Relaxed structures from a DFT study of Mo(CO)6 adsorbed on bare bixbyite In2O3(111)

They can include metastable forms and reference structures, such as a clean host or a free molecule. Learned potentials proposed many of the starting structures, and made any amorphous part.

A slab (C6In48MoO78), relaxed in r2SCAN+rVV10 with the first 40 atoms held:
133
Lattice="14.3236 0 0 -7.1618 12.4046 0 0 0 29" pbc="T T F"
O -0.072 6.263 5
O 1.769 9.211 5
O -1.705 9.331 5
O 3.417 6.011 5.369
O -3.668 6.436 5.37
O 0.243 12.359 5.369
O 10.505 0.03 5.508
O 8.788 2.981 5.468
O 1.933 3.287 5.507
O 5.347 3.3 5.468
O 7.343 6.12 5.468
O 9.039 9.083 5.508
In -0.003 8.268 5.784
In 6.966 1.944 5.857
In 9.152 5.06 5.857
In 5.36 5.396 5.857
In -1.804 5.543 5.966
In 3.259 8.071 5.965
In -1.462 11.191 5.966
In 10.611 2.016 6.104
In 3.6 2.203 6.105
In 1.517 5.307 6.093
In 7.268 8.181 6.105
In -3.327 8.433 6.094
In 1.802 11.065 6.093
In 0.326 2.225 6.333
In -5.4 11.005 6.333
In 5.066 11.575 6.333
O 1.904 0.682 6.372
O 12.775 1.308 6.37
O 6.798 10.41 6.373
O 5.116 0.781 6.595
O 11.085 4.04 6.595
O 5.277 7.579 6.595
O -0.346 4.232 6.854
O 3.665 9.989 6.854
O -3.326 10.585 6.854
O 1.596 7.308 7.069
O -1.633 7.364 7.07
O 0.03 10.133 7.069
O 7.208 2.211 7.945
O 5.453 5.043 7.948
O 8.811 5.162 7.953
O 10.522 1.81 8.242
O 3.462 2.386 8.226
O 7.494 8.206 8.233
O 1.923 4.871 8.369
O -3.913 8.292 8.365
O 1.982 11.643 8.377
O 0.297 1.977 8.475
O -5.599 11.136 8.473
O 5.28 11.677 8.472
In 5.339 1.291 8.746
In 5.607 7.107 8.737
In 2.049 0.825 8.806
In 10.531 3.982 8.758
In 6.854 10.219 8.807
In 12.581 1.341 8.861
In -0.002 4.137 8.977
In 7.153 4.144 8.96
In -3.575 10.331 8.969
In 3.572 10.343 8.992
In 1.742 6.928 9.127
In -2.047 7.439 9.12
In 0.313 10.448 9.13
In 8.688 1.156 9.155
In 3.784 4.278 9.176
In 8.979 6.974 9.191
O -0.307 6.279 9.486
O 1.91 9.008 9.53
O 5.187 9.02 9.538
O -1.574 9.53 9.47
O -1.927 3.365 9.598
O -3.262 12.377 9.573
O 6.806 0.066 9.684
O 10.863 5.867 9.715
O 3.804 6.442 9.691
O 5.502 3.112 9.973
O 8.843 3.239 9.96
O 7.102 6.077 9.98
O 1.635 0.922 10.854
O 12.706 0.867 10.948
O 7.078 10.558 10.891
O 0.334 4.038 11.105
O -3.841 10.095 11.088
O 3.601 10.696 11.155
O 8.976 0.725 11.28
O 3.215 4.207 11.329
O 9.223 7.493 11.333
O 0.358 10.297 11.502
In -0.32 6.065 11.629
O 1.549 6.972 11.582
O -1.906 7.596 11.563
In -1.758 9.67 11.608
In 2.091 9.127 11.709
In 5.382 9.46 11.729
In 7.029 0.087 11.823
In 10.727 6.071 11.848
In 3.691 6.213 11.821
In -3.826 12.244 11.839
In 10.921 0.294 11.936
In -1.527 2.992 11.854
In 1.792 2.732 11.985
In 8.632 9.48 11.97
In 0.054 0.02 12.089
In 8.893 2.924 12.059
In 5.15 3.194 12.076
In 7.346 6.305 12.092
O 10.86 2.382 12.418
O 5.527 5.259 12.417
O 3.858 8.182 12.359
O -1.89 11.586 12.438
O 6.951 2.146 12.467
O -1.921 5.011 12.458
O 8.964 4.996 12.485
O 6.951 8.297 12.544
O 3.646 1.828 12.578
O 0.045 1.983 12.93
O -5.47 11.353 12.915
O 5.614 11.123 13.24
O 3.738 12.045 13.946
O 1.852 9.34 14.144
C 4.65 11.186 14.155
O 5.625 7.007 14.947
C 2.758 9.444 14.885
C 5.221 8.055 15.185
Mo 4.427 9.799 15.889
C 6.346 10.391 16.413
O 7.418 10.732 16.604
C 3.588 11.408 16.863
O 3.098 12.265 17.436
C 3.984 8.713 17.546
O 3.697 8.113 18.481

A slab (C6In48MoO78), relaxed in r2SCAN+rVV10 with the first 40 atoms held:
133
Lattice="14.3236 0 0 -7.1618 12.4046 0 0 0 29" pbc="T T F"
O -0.072 6.263 5
O 1.769 9.211 5
O -1.705 9.331 5
O 3.417 6.011 5.369
O -3.668 6.436 5.37
O 0.243 12.359 5.369
O 10.505 0.03 5.508
O 8.788 2.981 5.468
O 1.933 3.287 5.507
O 5.347 3.3 5.468
O 7.343 6.12 5.468
O 9.039 9.083 5.508
In -0.003 8.268 5.784
In 6.966 1.944 5.857
In 9.152 5.06 5.857
In 5.36 5.396 5.857
In -1.804 5.543 5.966
In 3.259 8.071 5.965
In -1.462 11.191 5.966
In 10.611 2.016 6.104
In 3.6 2.203 6.105
In 1.517 5.307 6.093
In 7.268 8.181 6.105
In -3.327 8.433 6.094
In 1.802 11.065 6.093
In 0.326 2.225 6.333
In -5.4 11.005 6.333
In 5.066 11.575 6.333
O 1.904 0.682 6.372
O 12.775 1.308 6.37
O 6.798 10.41 6.373
O 5.116 0.781 6.595
O 11.085 4.04 6.595
O 5.277 7.579 6.595
O -0.346 4.232 6.854
O 3.665 9.989 6.854
O -3.326 10.585 6.854
O 1.596 7.308 7.069
O -1.633 7.364 7.07
O 0.03 10.133 7.069
O 7.213 2.202 7.955
O 5.448 5.043 7.954
O 8.81 5.156 7.957
O 10.521 1.811 8.241
O 3.472 2.391 8.229
O 7.492 8.2 8.235
O 1.927 4.867 8.377
O -3.913 8.293 8.371
O 1.973 11.65 8.373
O 0.291 1.975 8.475
O -5.596 11.14 8.471
O 5.284 11.676 8.47
In 5.605 7.102 8.738
In 2.056 0.831 8.792
In 5.346 1.293 8.752
In 10.531 3.984 8.76
In 6.859 10.215 8.798
In 12.571 1.339 8.872
In -0.005 4.128 8.979
In 7.157 4.135 8.966
In -3.58 10.33 8.976
In 3.569 10.357 8.972
In 1.739 6.916 9.123
In -2.048 7.438 9.121
In 0.3 10.459 9.119
In 8.702 1.154 9.181
In 3.787 4.283 9.197
In 8.977 6.975 9.197
O -0.312 6.274 9.484
O 1.889 9.01 9.495
O 5.175 9.02 9.524
O -1.57 9.531 9.485
O -1.935 3.367 9.611
O -3.255 12.374 9.571
O 6.815 0.065 9.707
O 10.854 5.873 9.722
O 3.805 6.455 9.722
O 5.505 3.117 9.988
O 8.855 3.228 9.98
O 7.103 6.067 9.98
O 1.654 0.951 10.836
O 7.088 10.551 10.875
O 12.673 0.87 10.954
O 0.333 4.037 11.104
O -3.847 10.089 11.097
O 3.577 10.692 11.121
O 8.997 0.705 11.318
O 3.224 4.229 11.355
O 9.207 7.493 11.355
In -0.329 6.049 11.625
O 1.54 6.971 11.578
O -1.908 7.588 11.574
In 2.087 9.12 11.633
In -1.769 9.664 11.622
O 0.362 10.278 11.57
In 5.359 9.471 11.691
In 7.035 0.094 11.844
In -3.82 12.252 11.832
In -1.542 2.97 11.866
In 10.723 6.075 11.857
In 3.69 6.241 11.861
In 0.072 0.039 12.032
In 10.931 0.227 12.043
In 1.799 2.746 11.994
In 8.621 9.478 12.005
In 8.922 2.901 12.084
In 5.158 3.21 12.094
In 7.353 6.297 12.083
O 3.806 8.235 12.412
O -1.887 11.587 12.439
O 6.96 2.154 12.479
O 10.871 2.313 12.528
O -1.934 4.992 12.452
O 8.969 4.981 12.484
O 5.524 5.283 12.464
O 6.891 8.285 12.499
O 3.654 1.834 12.577
O 0.052 1.981 12.921
O -5.472 11.379 12.893
O 5.57 11.265 13.076
O 3.694 11.784 14.074
C 4.81 11.206 14.192
O 8.508 9.06 14.837
O 4.491 7.301 15.193
C 7.489 9.497 15.165
C 4.91 8.342 15.431
Mo 5.719 10.152 15.931
C 6.598 11.966 16.335
O -0.057 0.564 16.538
C 3.959 10.682 16.868
O 2.988 10.94 17.41
C 6.307 9.42 17.719
O 6.602 9.031 18.758

A slab (C6In48MoO78), relaxed in r2SCAN+rVV10 with the first 40 atoms held:
133
Lattice="14.3236 0 0 -7.1618 12.4046 0 0 0 29" pbc="T T F"
O -0.072 6.263 5
O 1.769 9.211 5
O -1.705 9.331 5
O 3.417 6.011 5.369
O -3.668 6.436 5.37
O 0.243 12.359 5.369
O 10.505 0.03 5.508
O 8.788 2.981 5.468
O 1.933 3.287 5.507
O 5.347 3.3 5.468
O 7.343 6.12 5.468
O 9.039 9.083 5.508
In -0.003 8.268 5.784
In 6.966 1.944 5.857
In 9.152 5.06 5.857
In 5.36 5.396 5.857
In -1.804 5.543 5.966
In 3.259 8.071 5.965
In -1.462 11.191 5.966
In 10.611 2.016 6.104
In 3.6 2.203 6.105
In 1.517 5.307 6.093
In 7.268 8.181 6.105
In -3.327 8.433 6.094
In 1.802 11.065 6.093
In 0.326 2.225 6.333
In -5.4 11.005 6.333
In 5.066 11.575 6.333
O 1.904 0.682 6.372
O 12.775 1.308 6.37
O 6.798 10.41 6.373
O 5.116 0.781 6.595
O 11.085 4.04 6.595
O 5.277 7.579 6.595
O -0.346 4.232 6.854
O 3.665 9.989 6.854
O -3.326 10.585 6.854
O 1.596 7.308 7.069
O -1.633 7.364 7.07
O 0.03 10.133 7.069
O 7.205 2.21 7.956
O 5.441 5.04 7.959
O 8.807 5.159 7.961
O 10.52 1.811 8.247
O 3.471 2.391 8.232
O 7.485 8.2 8.241
O 1.924 4.869 8.385
O -3.91 8.294 8.377
O 1.98 11.646 8.395
O 0.293 1.973 8.483
O -5.596 11.137 8.483
O 5.28 11.672 8.481
In 5.341 1.294 8.748
In 5.597 7.094 8.729
In 2.062 0.829 8.779
In 12.574 1.341 8.85
In 10.533 3.986 8.758
In 6.856 10.213 8.779
In -0.004 4.131 8.982
In 7.151 4.142 8.969
In -3.565 10.332 8.97
In 3.572 10.353 8.978
In 1.741 6.921 9.12
In -2.046 7.433 9.117
In 0.301 10.457 9.12
In 8.683 1.164 9.157
In 3.784 4.28 9.198
In 8.976 6.971 9.187
O -0.305 6.278 9.504
O 1.905 9.017 9.53
O 5.17 9.011 9.534
O -1.561 9.521 9.502
O -1.933 3.353 9.627
O -3.254 12.375 9.581
O 6.803 0.058 9.703
O 10.86 5.87 9.729
O 3.8 6.459 9.735
O 5.506 3.115 9.999
O 8.851 3.24 9.982
O 7.09 6.075 9.993
O 1.669 0.95 10.836
O 7.062 10.54 10.884
O 12.677 0.84 10.962
O 0.331 4.031 11.12
O -3.838 10.099 11.095
O 3.638 10.694 11.196
O 8.958 0.723 11.291
O 9.193 7.491 11.34
O 3.225 4.217 11.358
In -0.329 6.051 11.644
O 1.543 6.973 11.619
O -1.916 7.583 11.605
In -1.758 9.656 11.636
O 0.371 10.289 11.6
In 2.085 9.112 11.666
In 5.373 9.401 11.677
In 7.007 0.1 11.841
In -3.808 12.253 11.836
In 10.879 0.281 11.931
In -1.541 2.978 11.867
In 10.725 6.077 11.861
In 3.674 6.231 11.866
In 8.636 9.476 11.944
In 0.1 0.042 11.976
In 1.798 2.747 12.005
In 8.895 2.928 12.08
In 5.15 3.213 12.101
In 7.347 6.303 12.092
O 6.95 2.155 12.502
O 10.855 2.319 12.51
O -1.934 4.986 12.473
O 8.968 4.998 12.513
O 5.514 5.293 12.497
O 3.815 8.226 12.467
O -1.895 11.576 12.468
O 3.646 1.831 12.604
O 6.927 8.307 12.602
O 0.04 1.953 12.926
O -5.485 11.357 12.91
O 5.799 11.087 13.366
O 3.832 11.946 14.053
C 4.914 11.395 14.255
O 8.943 8.819 15.025
C 7.987 9.44 15.123
O 4.563 7.9 15.606
C 5.174 8.863 15.62
Mo 6.319 10.56 15.728
C -6.766 12.228 15.749
O 1.106 0.707 15.836
C 4.963 11.616 16.831
O 4.237 12.209 17.478
C 6.856 10.006 17.567
O 7.1 9.696 18.643

A slab (C6In48MoO78), relaxed in r2SCAN+rVV10 with the first 40 atoms held:
133
Lattice="14.3236 0 0 -7.1618 12.4046 0 0 0 29" pbc="T T F"
O -0.072 6.263 5
O 1.769 9.211 5
O -1.705 9.331 5
O 3.417 6.011 5.369
O -3.668 6.436 5.37
O 0.243 12.359 5.369
O 10.505 0.03 5.508
O 8.788 2.981 5.468
O 1.933 3.287 5.507
O 5.347 3.3 5.468
O 7.343 6.12 5.468
O 9.039 9.083 5.508
In -0.003 8.268 5.784
In 6.966 1.944 5.857
In 9.152 5.06 5.857
In 5.36 5.396 5.857
In -1.804 5.543 5.966
In 3.259 8.071 5.965
In -1.462 11.191 5.966
In 10.611 2.016 6.104
In 3.6 2.203 6.105
In 1.517 5.307 6.093
In 7.268 8.181 6.105
In -3.327 8.433 6.094
In 1.802 11.065 6.093
In 0.326 2.225 6.333
In -5.4 11.005 6.333
In 5.066 11.575 6.333
O 1.904 0.682 6.372
O 12.775 1.308 6.37
O 6.798 10.41 6.373
O 5.116 0.781 6.595
O 11.085 4.04 6.595
O 5.277 7.579 6.595
O -0.346 4.232 6.854
O 3.665 9.989 6.854
O -3.326 10.585 6.854
O 1.596 7.308 7.069
O -1.633 7.364 7.07
O 0.03 10.133 7.069
O 7.225 2.201 7.948
O 8.8 5.138 7.945
O 5.443 5.05 7.953
O 10.522 1.806 8.225
O 3.465 2.387 8.233
O 7.49 8.208 8.242
O 1.932 4.87 8.365
O -3.917 8.3 8.377
O 1.977 11.634 8.368
O 0.312 1.987 8.473
O -5.596 11.139 8.473
O 5.295 11.674 8.475
In 5.361 1.303 8.737
In 10.531 3.979 8.746
In 2.042 0.827 8.806
In 12.579 1.362 8.806
In 5.605 7.13 8.759
In 6.867 10.225 8.86
In -0.003 4.143 8.969
In 7.154 4.123 8.961
In -3.587 10.327 8.992
In 3.575 10.335 8.977
In 1.738 6.912 9.119
In -2.047 7.452 9.131
In 0.287 10.45 9.127
In 8.722 1.139 9.176
In 3.79 4.289 9.191
In 8.974 6.946 9.155
O -0.309 6.277 9.47
O 1.873 8.999 9.486
O -1.599 9.555 9.53
O -3.249 12.387 9.537
O -1.931 3.392 9.573
O 5.206 9.054 9.598
O 6.837 0.074 9.691
O 10.859 5.861 9.685
O 3.806 6.474 9.715
O 5.505 3.112 9.98
O 8.873 3.209 9.973
O 7.092 6.039 9.961
O 1.635 0.851 10.891
O 12.702 0.955 10.854
O 7.215 10.57 10.948
O 0.334 4.031 11.088
O 3.493 10.675 11.105
O -3.906 10.176 11.155
O 9.068 0.682 11.328
O 3.218 4.241 11.333
O 9.203 7.412 11.281
O -1.939 7.567 11.504
In -0.338 6.048 11.608
O 1.532 6.956 11.564
In 2.065 9.095 11.629
O 0.344 10.26 11.582
In -1.792 9.653 11.71
In -3.727 12.336 11.728
In 7.093 0.091 11.82
In -1.534 2.97 11.839
In 10.728 6.045 11.824
In 3.698 6.255 11.848
In 8.604 9.312 11.938
In 5.33 9.586 11.853
In 11.057 0.186 11.985
In 1.793 2.736 11.97
In 14.274 0.037 12.088
In 8.977 2.864 12.076
In 5.186 3.21 12.092
In 7.34 6.24 12.06
O 7.001 2.158 12.417
O -1.932 4.976 12.438
O 6.828 8.215 12.421
O -1.858 11.656 12.358
O 3.657 1.871 12.543
O 8.985 4.948 12.467
O 5.511 5.265 12.485
O 3.778 8.236 12.458
O 10.913 2.244 12.578
O 0.06 1.992 12.914
O 5.417 11.452 12.93
O -5.284 11.703 13.237
O -5.134 9.618 13.947
O -1.852 9.35 14.151
C -4.852 10.84 14.154
O 5.428 1.392 14.942
C -2.395 10.086 14.889
C 4.727 0.514 15.178
Mo -3.542 11.357 15.885
C 2.139 0.315 16.388
O 1.302 1.071 16.564
C -4.509 9.829 16.872
O -5.001 8.98 17.455
C -2.387 11.535 17.546
O -1.73 11.598 18.483

A slab (C6In48MoO78), relaxed in r2SCAN+rVV10 with the first 40 atoms held:
133
Lattice="14.3236 0 0 -7.1618 12.4046 0 0 0 29" pbc="T T F"
O -0.072 6.263 5
O 1.769 9.211 5
O -1.705 9.331 5
O 3.417 6.011 5.369
O -3.668 6.436 5.37
O 0.243 12.359 5.369
O 10.505 0.03 5.508
O 8.788 2.981 5.468
O 1.933 3.287 5.507
O 5.347 3.3 5.468
O 7.343 6.12 5.468
O 9.039 9.083 5.508
In -0.003 8.268 5.784
In 6.966 1.944 5.857
In 9.152 5.06 5.857
In 5.36 5.396 5.857
In -1.804 5.543 5.966
In 3.259 8.071 5.965
In -1.462 11.191 5.966
In 10.611 2.016 6.104
In 3.6 2.203 6.105
In 1.517 5.307 6.093
In 7.268 8.181 6.105
In -3.327 8.433 6.094
In 1.802 11.065 6.093
In 0.326 2.225 6.333
In -5.4 11.005 6.333
In 5.066 11.575 6.333
O 1.904 0.682 6.372
O 12.775 1.308 6.37
O 6.798 10.41 6.373
O 5.116 0.781 6.595
O 11.085 4.04 6.595
O 5.277 7.579 6.595
O -0.346 4.232 6.854
O 3.665 9.989 6.854
O -3.326 10.585 6.854
O 1.596 7.308 7.069
O -1.633 7.364 7.07
O 0.03 10.133 7.069
O 7.216 2.199 7.958
O 5.45 5.051 7.96
O 8.802 5.151 7.955
O 10.519 1.814 8.233
O 3.471 2.385 8.235
O 7.488 8.2 8.233
O 1.933 4.864 8.369
O -3.915 8.297 8.371
O 1.976 11.646 8.365
O 0.308 1.985 8.468
O -5.595 11.139 8.468
O 5.284 11.68 8.467
In 2.046 0.824 8.832
In 5.348 1.29 8.755
In 12.581 1.359 8.836
In 10.527 3.985 8.752
In 5.599 7.123 8.756
In 6.852 10.216 8.825
In -0.001 4.13 8.972
In 7.158 4.134 8.972
In -3.58 10.337 8.977
In 3.579 10.341 8.969
In 1.737 6.907 9.117
In -2.05 7.445 9.122
In 0.303 10.459 9.115
In 8.716 1.145 9.19
In 3.79 4.281 9.197
In 8.97 6.976 9.188
O -0.312 6.27 9.465
O 1.875 8.997 9.47
O -1.569 9.542 9.482
O -1.936 3.399 9.583
O 5.18 9.029 9.576
O -3.252 12.377 9.583
O 6.829 0.068 9.713
O 10.84 5.876 9.705
O 3.801 6.455 9.723
O 5.513 3.115 9.992
O 8.864 3.219 9.987
O 7.099 6.069 9.987
O 1.63 0.904 10.883
O 12.719 0.957 10.886
O 7.132 10.538 10.874
O 0.34 4.033 11.095
O -3.836 10.086 11.101
O 3.496 10.686 11.084
O 9.043 0.693 11.344
O 3.234 4.226 11.355
O 9.199 7.485 11.351
O -1.919 7.572 11.515
In -0.336 6.039 11.597
O 1.535 6.971 11.562
In 2.092 9.104 11.597
In -1.766 9.659 11.625
O 0.357 10.259 11.585
In 7.056 0.086 11.84
In 10.718 6.06 11.831
In 5.357 9.608 11.841
In -1.525 2.958 11.858
In 3.7 6.25 11.856
In -3.835 12.24 11.857
In 11.053 0.189 11.995
In 1.799 2.726 11.987
In 8.621 9.48 11.981
In 8.96 2.869 12.087
In 5.166 3.209 12.092
In 7.353 6.324 12.086
In 7.16 12.403 12.162
O -1.937 4.983 12.449
O 3.811 8.249 12.448
O -1.877 11.592 12.444
O 6.977 2.147 12.487
O 8.973 4.967 12.481
O 5.53 5.29 12.487
O 3.663 1.833 12.59
O 10.9 2.253 12.592
O 6.913 8.314 12.585
O 0.067 2.005 12.953
O -5.46 11.341 12.95
O 5.394 11.454 12.95
O 2.431 11.24 14.072
O -1.295 8.862 14.241
O 2.58 6.29 14.418
C 2.114 10.338 14.704
C -0.317 8.844 14.842
C 2.177 7.255 14.885
Mo 1.409 8.854 15.918
C 3.189 8.911 16.984
C 0.634 10.345 17.115
C 0.606 7.483 17.237
O 4.17 8.943 17.555
O 0.2 11.155 17.787
O 0.147 6.743 17.969
